Relaxed surfaces of CuTeBa2InO3 (P4/nmm)

Miller indices refer to the conventional cell with roughly a = 4.3 Å, c = 17.3 Å. A slab's termination, or an adsorbate's site, needn't be the most stable one. Unless it was free, the lattice is the bulk crystal's, which may come from another functional.

A (102) slab (12 Ba, 6 Cu, 6 In, 18 O and 6 Te atoms), relaxed in r2SCAN with the first 22 atoms held:
48
Lattice="4.2704 0 0 0 19.199 0 0 0 28.5158" pbc="T T F"
Ba 1.068 11.918 11.808
In 1.068 2.455 11.876
O 3.203 7.277 11.887
O 1.068 4.324 12.804
In 3.203 9.146 12.815
Ba 3.203 18.882 12.883
O 1.068 9.45 12.967
Cu 3.203 14.925 13.302
O 1.068 1.2 13.637
Ba 1.068 6.596 13.933
Te 1.068 16.317 13.993
Te 3.203 12.583 14.523
Ba 3.203 3.104 14.583
O 3.203 8.501 14.879
Cu 1.068 13.975 15.214
O 3.203 0.25 15.549
Ba 1.068 10.018 15.633
In 1.068 0.555 15.7
O 3.203 5.377 15.712
O 1.068 2.424 16.629
In 3.203 7.246 16.64
Ba 3.203 16.982 16.708
O 3.203 4.118 7.954
In 1.068 4.531 8.221
Ba 3.203 1.706 9.017
O 1.068 6.114 9.525
O 1.068 2.981 9.773
Te 1.068 18.254 9.957
Cu 3.203 16.907 10.159
Ba 1.068 8.432 10.332
Te 3.203 14.46 10.622
Ba 3.203 5.017 10.831
O 3.203 10.311 11.057
Cu 1.068 15.843 11.332
O 3.203 2.124 11.688
O 1.068 7.577 16.828
Cu 3.203 13.057 17.184
O 1.068 18.588 17.459
Ba 1.068 4.684 17.685
Te 1.068 14.44 17.894
Ba 3.203 1.269 18.183
Cu 1.068 11.993 18.357
Te 3.203 10.646 18.559
O 3.203 6.72 18.743
O 3.203 3.587 18.991
Ba 1.068 7.995 19.499
In 3.203 5.169 20.294
O 1.068 5.583 20.562

A (101) slab (12 Ba, 6 Cu, 6 In, 18 O and 6 Te atoms), relaxed in r2SCAN:
48
Lattice="4.2704 0 0 0 17.717 0 0 0 27.8703" pbc="T T F"
Te 3.203 15.577 7.934
O 3.203 4.757 8.034
In 1.068 5.177 8.204
Cu 1.068 16.395 9.038
O 1.068 6.972 9.215
Ba 3.203 2.507 9.456
Ba 1.068 9.407 9.473
O 3.203 11.421 9.628
Ba 1.068 13.071 9.772
O 1.068 3.897 9.964
Cu 3.203 16.438 10.419
Ba 3.203 6.222 10.667
Te 1.068 0.111 11.178
O 3.203 8.735 11.254
In 3.203 10.816 11.675
O 1.068 11.073 11.726
O 3.203 3.53 11.997
In 1.068 3.858 12.117
Te 3.203 14.448 12.341
O 1.068 5.875 12.749
Cu 1.068 15.834 13.116
Ba 1.068 8.462 13.31
Ba 3.203 1.348 13.695
O 3.203 10.666 13.819
O 1.068 2.934 14.051
Ba 1.068 12.252 14.175
Ba 3.203 5.138 14.56
Cu 3.203 15.483 14.754
O 3.203 7.725 15.121
Te 1.068 16.869 15.53
In 3.203 9.742 15.754
O 1.068 10.07 15.873
O 3.203 2.526 16.144
In 1.068 2.784 16.196
O 1.068 4.865 16.616
Te 3.203 13.489 16.692
Ba 1.068 7.378 17.204
Cu 1.068 14.879 17.451
O 3.203 9.703 17.906
Ba 3.203 0.529 18.098
O 1.068 2.179 18.242
Ba 3.203 4.193 18.397
Ba 1.068 11.092 18.414
O 3.203 6.628 18.655
Cu 3.203 14.922 18.833
In 3.203 8.423 19.666
O 1.068 8.843 19.836
Te 1.068 15.74 19.936

A (103) slab (32 Ba, 16 Cu, 16 In, 48 O and 16 Te atoms), relaxed in r2SCAN with the first 52 atoms held:
128
Lattice="8.5407 0 0 0 21.4425 0 0 0 29.5139" pbc="T T F"
Cu 3.203 13.151 12.189
Cu 7.473 13.151 12.189
Ba 3.203 17.119 12.482
Ba 7.473 17.119 12.482
O 3.203 6.548 12.595
O 7.473 6.548 12.595
O 3.203 3.326 12.857
O 7.473 3.326 12.857
Te 3.203 10.628 12.972
Te 7.473 10.628 12.972
Te 1.068 14.397 13.117
Te 5.338 14.397 13.117
O 1.068 0.257 13.233
O 5.338 0.257 13.233
O 1.068 18.477 13.495
O 5.338 18.477 13.495
Ba 1.068 7.907 13.607
Ba 5.338 7.907 13.607
Cu 1.068 11.875 13.901
Cu 5.338 11.875 13.901
In 3.203 5 14.104
In 7.473 5 14.104
O 1.068 5.272 14.307
O 5.338 5.272 14.307
Ba 1.068 2.292 14.749
Ba 5.338 2.292 14.749
Ba 3.203 20.182 14.765
Ba 7.473 20.182 14.765
O 3.203 17.202 15.207
O 7.473 17.202 15.207
In 1.068 17.474 15.41
In 5.338 17.474 15.41
Cu 3.203 10.599 15.613
Cu 7.473 10.599 15.613
Ba 3.203 14.567 15.907
Ba 7.473 14.567 15.907
O 3.203 3.997 16.019
O 7.473 3.997 16.019
O 3.203 0.775 16.281
O 7.473 0.775 16.281
Te 3.203 8.077 16.397
Te 7.473 8.077 16.397
Te 1.068 11.846 16.542
Te 5.338 11.846 16.542
O 1.068 19.148 16.657
O 5.338 19.148 16.657
O 1.068 15.926 16.919
O 5.338 15.926 16.919
Ba 1.068 5.355 17.031
Ba 5.338 5.355 17.031
Cu 1.068 9.323 17.325
Cu 5.338 9.323 17.325
O 3.372 0.836 8.146
Ba 0.876 7.212 8.316
O 7.414 0.766 8.436
Ba 3.198 3.616 8.355
In 1.031 1.062 8.502
In 5.392 1.082 8.673
Ba 3.206 19.757 9.037
Ba 7.49 19.682 9.08
O 2.982 8.956 9.161
O 7.661 9.004 9.175
Cu 7.473 15.603 9.448
O 2.871 5.709 9.534
Ba 5.302 10.035 9.533
Te 3.243 13.11 9.492
Te 7.444 13.113 9.497
Cu 3.214 15.595 9.45
Te 1.08 16.955 9.477
Te 5.337 16.981 9.485
O 7.777 5.802 9.662
O 1.389 2.593 9.899
O 5.05 2.714 9.923
O 1.086 20.912 10.02
Ba 1.082 10.403 10.139
O 5.335 20.888 10.062
Cu 1.074 14.325 10.416
Cu 5.343 14.369 10.446
In 3.199 7.484 10.642
In 7.433 7.564 10.704
O 5.31 7.805 10.943
O 1.066 7.843 11.001
Ba 1.017 4.828 11.341
Ba 5.469 4.879 11.259
Ba 3.204 1.293 11.433
Ba 7.544 1.307 11.367
O 3.203 19.72 11.743
O 7.486 19.753 11.747
In 1.081 20.008 11.985
In 5.339 20.01 12.001
In 3.202 2.464 17.513
In 7.459 2.466 17.529
O 1.055 2.721 17.767
O 5.338 2.754 17.771
Ba 0.997 21.167 18.147
Ba 5.336 21.181 18.081
Ba 7.524 17.647 18.172
Ba 3.071 17.595 18.255
O 7.475 14.631 18.513
O 3.23 14.669 18.571
In 1.108 14.91 18.81
In 5.342 14.99 18.872
Cu 3.197 8.105 19.068
Cu 7.467 8.149 19.098
Ba 7.459 12.071 19.375
O 3.205 1.586 19.451
O 7.454 1.562 19.494
O 3.491 19.76 19.591
O 7.152 19.881 19.614
O 0.764 16.672 19.852
Te 3.204 5.493 20.029
Te 7.461 5.519 20.036
Te 1.097 9.361 20.017
Te 5.297 9.364 20.022
Ba 3.239 12.439 19.981
O 5.67 16.765 19.98
Cu 1.068 6.871 20.066
Cu 5.326 6.879 20.064
O 0.88 13.47 20.339
Ba 1.051 2.792 20.434
O 5.559 13.518 20.353
Ba 5.334 2.717 20.477
In 3.149 21.392 20.841
In 7.51 21.412 21.012
O 1.127 0.266 21.078
Ba 7.665 15.262 21.198
Ba 5.342 18.858 21.159
O 5.169 0.195 21.368

A (203) slab (24 Ba, 12 Cu, 12 In, 36 O and 12 Te atoms), relaxed in r2SCAN with the first 50 atoms held:
96
Lattice="4.2704 0 0 0 36.6982 0 0 0 30.2805" pbc="T T F"
Cu 3.203 15.74 12.139
Cu 1.068 34.089 12.139
In 3.203 9.942 12.257
O 1.068 10.261 12.376
O 3.203 28.61 12.376
Ba 3.203 23.212 12.644
O 1.068 5.145 12.749
Te 1.068 17.197 12.682
Ba 1.068 30.198 12.968
Ba 3.203 0.537 13.311
O 3.203 25.59 13.53
Ba 1.068 7.523 13.635
Te 3.203 13.538 13.597
O 1.068 2.125 13.903
O 3.203 20.474 13.903
In 1.068 20.793 14.021
Cu 1.068 14.995 14.14
Cu 3.203 33.344 14.14
In 3.203 27.546 14.258
O 3.203 9.515 14.377
O 1.068 27.865 14.377
Ba 3.203 4.118 14.645
O 1.068 22.749 14.75
Te 1.068 34.801 14.682
Ba 1.068 11.103 14.969
Ba 3.203 18.141 15.312
O 3.203 6.496 15.531
Ba 1.068 25.127 15.636
Te 3.203 31.142 15.598
O 3.203 1.38 15.903
O 1.068 19.729 15.903
In 1.068 1.699 16.022
Cu 3.203 14.25 16.141
Cu 1.068 32.599 16.141
In 3.203 8.451 16.259
O 1.068 8.77 16.378
O 3.203 27.119 16.378
Ba 3.203 21.721 16.646
Te 1.068 15.706 16.683
O 1.068 3.654 16.751
Ba 1.068 28.707 16.969
Ba 3.203 35.745 17.313
O 3.203 24.099 17.532
Ba 1.068 6.032 17.637
Te 3.203 12.048 17.599
O 1.068 0.635 17.904
O 3.203 18.984 17.904
In 1.068 19.302 18.023
Cu 1.068 13.504 18.142
Cu 3.203 31.853 18.142
O 3.203 4.425 7.948
In 1.068 4.853 8.172
Ba 3.203 2.13 9.246
O 1.068 6.555 9.317
Te 3.203 15.17 9.416
O 1.068 3.478 9.871
Ba 1.068 8.91 9.875
O 3.203 21.998 9.943
In 1.068 22.431 10.148
O 3.203 10.846 10.337
Cu 1.068 15.878 10.541
Te 1.068 36.321 10.475
Ba 3.203 5.606 10.74
Ba 1.068 12.484 10.775
Cu 3.203 35.001 10.812
Ba 3.203 19.683 11.216
O 1.068 24.164 11.259
Te 3.203 32.625 11.529
O 3.203 7.972 11.595
O 3.203 2.842 11.865
O 1.068 21.04 11.853
Ba 1.068 26.562 11.867
In 1.068 3.174 12.013
In 3.203 26.071 18.268
Ba 3.203 2.682 18.413
O 3.203 8.205 18.427
O 1.068 26.402 18.416
O 1.068 21.273 18.685
Te 1.068 33.317 18.752
O 3.203 5.08 19.021
Ba 1.068 9.562 19.064
Ba 3.203 16.76 19.506
Ba 1.068 23.639 19.541
Cu 1.068 30.941 19.468
Cu 3.203 13.366 19.739
Te 3.203 29.622 19.805
O 1.068 18.398 19.944
In 3.203 6.813 20.133
O 1.068 7.247 20.337
Ba 3.203 20.334 20.405
O 3.203 25.767 20.41
Te 1.068 14.074 20.864
O 3.203 22.689 20.963
Ba 1.068 27.114 21.035
In 3.203 24.391 22.108
O 1.068 24.82 22.332
